Relaxed surfaces of La2ClCN3 (Cmmm)

Miller indices refer to the conventional cell with roughly a = 13.4 Å, b = 9.6 Å, c = 4.0 Å. A slab's termination, or an adsorbate's site, needn't be the most stable one. Unless it was free, the lattice is the bulk crystal's, which may come from another functional.

A (021) slab (8 C, 8 Cl, 16 La and 24 N atoms), relaxed in r2SCAN:
56
Lattice="9.164 0 0 -0.7061 9.1368 0 0 0 26.6999" pbc="T T F"
N 4.301 4.646 8.165
N 8.487 5.891 8.305
N 5.22 8.916 8.305
La 2.789 3.012 8.579
C 5.535 0.858 8.739
C 0.429 5.584 8.739
La 6.446 4.281 8.808
La 3.772 6.757 8.808
Cl 8.757 2.049 8.902
Cl 1.368 8.888 8.902
N 5.14 1.938 9.183
N 1.536 5.274 9.183
La 7.363 7.954 9.215
N 5.929 6.405 9.829
N 2.593 2.802 10.874
N 6.833 3.892 11.363
N 3.354 7.113 11.363
La 1.084 1.171 11.554
Cl 7.098 0.182 11.841
La 4.741 2.374 11.8
C 7.944 3.651 11.828
La 2.001 4.91 11.8
Cl -0.365 7.09 11.841
C 3.028 8.201 11.828
La 5.644 6.097 12.156
N 3.412 0.147 12.302
N -0.116 3.414 12.302
N 4.139 4.471 12.793
N 0.886 0.957 13.907
N 5.141 2.014 14.398
N 1.612 5.281 14.398
La 7.838 8.468 14.544
La 3.023 0.518 14.9
C 6.245 1.777 14.871
La 0.284 3.054 14.9
Cl 7.091 5.246 14.859
C 1.29 6.363 14.871
Cl 4.684 7.474 14.859
La 3.941 4.257 15.146
N 7.355 1.536 15.337
N 0.965 7.452 15.337
N 2.431 2.626 15.826
N 7.553 8.159 16.871
N 3.489 0.154 17.517
N -0.115 3.49 17.517
La 6.12 6.611 17.485
Cl 5.432 3.379 17.798
Cl 2.951 5.676 17.798
La 7.742 1.147 17.892
La 0.547 7.808 17.892
C 8.654 4.57 17.961
C 3.889 8.98 17.961
La 2.236 2.416 18.121
N 8.263 5.649 18.395
N 4.995 8.674 18.395
N 0.724 0.782 18.535

A (100) slab (4 C, 4 Cl, 8 La and 12 N atoms), relaxed in r2SCAN:
28
Lattice="3.9456 0 0 0 9.6306 0 0 0 29.0899" pbc="T T F"
N 0 1.301 8.136
La 1.973 2.52 8.19
Cl 0 4.472 9.405
La 0 9.472 9.833
N 1.973 7.882 10.116
N 1.973 1.43 10.453
C 1.973 7.108 11.062
C 1.973 2.246 11.37
N 1.973 6.357 12.039
N 1.973 3.052 12.284
La 0 4.746 12.667
Cl 0 9.624 12.917
La 1.973 7.569 14.391
N 0 6.309 14.459
N 0 3.322 14.631
La 1.973 2.061 14.699
Cl 0 0.006 16.172
La 0 4.885 16.423
N 1.973 6.579 16.806
N 1.973 3.273 17.051
C 1.973 7.385 17.72
C 1.973 2.522 18.028
N 1.973 8.201 18.637
N 1.973 1.748 18.974
La 0 0.159 19.257
Cl 0 5.158 19.685
La 1.973 7.11 20.9
N 0 8.33 20.954
